Relaxed surfaces of Mn8MoNb3Sn4 (Pm-3m)

Miller indices refer to the conventional cell with roughly a = 6.4 Å. A slab's termination, or an adsorbate's site, needn't be the most stable one. Unless it was free, the lattice is the bulk crystal's, which may come from another functional.

A (110) slab (24 Mn, 3 Mo, 9 Nb and 12 Sn atoms, net moment 70.1 μB), relaxed in r2SCAN with the first 16 atoms held:
48
Lattice="6.4111 0 0 0 9.0666 0 0 0 26.1329" pbc="T T F"
Sn 0 2.267 11.943
Nb 3.206 2.267 11.943
Mn 1.589 4.533 11.923
Mn 4.822 4.533 11.923
Sn 0 6.8 11.943
Nb 3.206 6.8 11.943
Mn 1.589 0 11.962
Mn 4.822 0 11.962
Mo 0 0 14.21
Sn 3.206 0 14.21
Mn 1.589 2.247 14.21
Mn 4.822 2.247 14.21
Nb 0 4.533 14.21
Sn 3.206 4.533 14.21
Mn 1.589 6.82 14.21
Mn 4.822 6.82 14.21
Sn 0 2.265 7.272
Sn 0 6.802 7.272
Mn 1.724 0 7.361
Mn 4.687 0 7.361
Mn 1.683 4.533 7.405
Mn 4.728 4.533 7.405
Nb 3.206 2.286 7.515
Nb 3.206 6.781 7.515
Mn 1.578 2.288 9.64
Mn 4.833 2.288 9.64
Mn 1.578 6.779 9.64
Mn 4.833 6.779 9.64
Nb 0 0 9.655
Sn 3.206 0 9.739
Mo 0 4.533 9.667
Sn 3.206 4.533 9.727
Sn 0 2.275 16.449
Sn 0 6.792 16.449
Mn 1.596 0 16.467
Mn 4.815 0 16.467
Nb 3.206 2.261 16.508
Mn 1.638 4.533 16.495
Mn 4.773 4.533 16.495
Nb 3.206 6.806 16.508
Mo 0 4.533 18.498
Nb 0 0 18.595
Sn 3.206 0 18.825
Mn 1.46 2.303 18.879
Mn 4.951 2.303 18.879
Sn 3.206 4.533 18.867
Mn 1.46 6.764 18.879
Mn 4.951 6.764 18.879

A (100) slab (16 Mn, 2 Mo, 6 Nb and 8 Sn atoms, net moment 46 μB), relaxed in r2SCAN with the first 16 atoms held:
32
Lattice="6.4111 0 0 0 6.4111 0 0 0 25.9855" pbc="T T F"
Mn 1.589 1.589 10.568
Mn 4.822 1.589 10.568
Mn 1.589 4.822 10.568
Mn 4.822 4.822 10.568
Sn 0 0 12.184
Nb 3.206 0 12.184
Nb 0 3.206 12.184
Sn 3.206 3.206 12.184
Mn 1.589 1.589 13.801
Mn 4.822 1.589 13.801
Mn 1.589 4.822 13.801
Mn 4.822 4.822 13.801
Mo 0 0 15.39
Sn 3.206 0 15.39
Sn 0 3.206 15.39
Nb 3.206 3.206 15.39
Mn 1.578 1.578 7.378
Mn 4.833 1.578 7.378
Mn 1.578 4.833 7.378
Mn 4.833 4.833 7.378
Mo 0 0 8.969
Sn 3.206 0 8.96
Sn 0 3.206 8.96
Nb 3.206 3.206 8.972
Mn 1.583 1.583 17.012
Mn 4.828 1.583 17.012
Mn 1.583 4.828 17.012
Mn 4.828 4.828 17.012
Nb 3.206 0 18.476
Nb 0 3.206 18.476
Sn 3.206 3.206 18.619
Sn 0 0 18.668

A (210) slab (32 Mn, 4 Mo, 12 Nb and 16 Sn atoms, net moment 93.4 μB), relaxed in r2SCAN with the first 20 atoms held:
64
Lattice="6.4111 0 0 0 14.3356 0 0 0 26.2237" pbc="T T F"
Mn 1.589 3.602 11.678
Mn 4.822 3.602 11.678
Mn 1.589 10.758 11.654
Mn 4.822 10.758 11.654
Mo 0 5.734 12.389
Sn 3.206 5.734 12.389
Sn 0 12.902 12.389
Nb 3.206 12.902 12.389
Mn 1.589 0.711 13.124
Mn 4.822 0.711 13.124
Mn 1.589 7.866 13.099
Mn 4.822 7.866 13.099
Sn 0 2.867 13.822
Nb 3.206 2.867 13.822
Nb 0 10.035 13.822
Sn 3.206 10.035 13.822
Mn 1.589 5.024 14.521
Mn 4.822 5.024 14.521
Mn 1.589 12.204 14.545
Mn 4.822 12.204 14.545
Mn 1.568 12.151 7.479
Mn 4.843 12.151 7.479
Sn 0 0.094 7.952
Sn 3.206 7.142 8.127
Nb 3.206 14.263 8.193
Nb 0 7.088 8.268
Mn 1.443 9.315 8.671
Mn 4.968 9.315 8.671
Mn 1.75 2.177 8.77
Mn 4.661 2.177 8.77
Sn 0 4.273 9.42
Sn 3.206 11.361 9.536
Nb 3.206 4.375 9.559
Mo 0 11.473 9.575
Mn 1.607 13.6 10.197
Mn 4.804 13.6 10.197
Mn 1.548 6.457 10.281
Mn 4.863 6.457 10.281
Nb 0 1.43 10.931
Sn 3.206 1.419 11.018
Sn 0 8.627 10.983
Nb 3.206 8.616 10.957
Sn 0 7.172 15.235
Sn 3.206 14.305 15.242
Nb 3.206 7.169 15.289
Mo 0 14.31 15.26
Mn 1.623 2.107 15.956
Mn 4.788 2.107 15.956
Mn 1.584 9.334 15.984
Mn 4.827 9.334 15.984
Nb 0 4.242 16.647
Sn 3.206 4.332 16.74
Nb 3.206 11.447 16.68
Sn 0 11.612 16.692
Mn 1.433 6.429 17.502
Mn 4.979 6.429 17.502
Mn 1.753 13.651 17.564
Mn 4.658 13.651 17.564
Mo 0 8.705 17.881
Nb 3.206 1.524 17.953
Sn 0 1.464 18.11
Sn 3.206 8.534 18.21
Mn 1.548 10.722 18.803
Mn 4.863 10.722 18.803

A (211) slab (32 Mn, 4 Mo, 12 Nb and 16 Sn atoms, net moment 93.9 μB), relaxed in r2SCAN with the first 24 atoms held:
64
Lattice="9.0666 0 0 0 11.1043 0 0 0 25.2719" pbc="T T F"
Sn 2.267 1.851 11.339
Sn 6.8 1.851 11.339
Mn 2.247 4.619 11.327
Mn 6.82 4.619 11.327
Nb 2.267 7.403 11.339
Nb 6.8 7.403 11.339
Mn 2.286 10.187 11.35
Mn 6.78 10.187 11.35
Nb 0 0 12.647
Mo 4.533 0 12.647
Mn 0 2.784 12.625
Mn 4.533 2.752 12.647
Sn 0 5.552 12.647
Sn 4.533 5.552 12.647
Mn 4.533 8.352 12.647
Mn 0 8.32 12.67
Mn 2.286 0.917 13.945
Mn 6.78 0.917 13.945
Nb 2.267 3.701 13.956
Nb 6.8 3.701 13.956
Mn 2.247 6.486 13.967
Mn 6.82 6.486 13.967
Sn 2.267 9.254 13.956
Sn 6.8 9.254 13.956
Sn 0 1.685 7.493
Mn 0 9.939 7.467
Mn 0 4.444 7.617
Nb 0 7.262 7.622
Sn 2.39 5.534 8.592
Sn 6.677 5.534 8.592
Mn 2.206 8.338 8.645
Mn 6.861 8.338 8.645
Mn 2.368 2.73 8.651
Mn 6.699 2.73 8.651
Nb 2.18 11.103 8.842
Nb 6.887 11.103 8.842
Mn 4.533 1.131 9.773
Sn 4.533 9.391 9.863
Nb 4.533 3.794 10.033
Mn 0 6.369 9.999
Mn 4.533 6.588 10.028
Mn 0 0.851 10.126
Mo 0 3.642 10.145
Sn 0 9.187 10.142
Mn 4.533 10.304 15.09
Sn 4.533 1.96 15.218
Mn 4.533 4.761 15.237
Mo 0 7.305 15.235
Nb 4.533 7.479 15.244
Mn 0 4.549 15.273
Sn 0 1.714 15.39
Mn 0 9.948 15.546
Nb 2.387 0.033 16.423
Nb 6.68 0.033 16.423
Sn 2.169 5.6 16.669
Sn 6.897 5.6 16.669
Mn 2.057 8.4 16.687
Mn 7.009 8.4 16.687
Mn 2.286 2.775 16.757
Mn 6.781 2.775 16.757
Mo 4.533 3.93 17.494
Sn 4.533 9.469 17.747
Mn 4.533 6.677 17.862
Mn 4.533 1.279 17.953
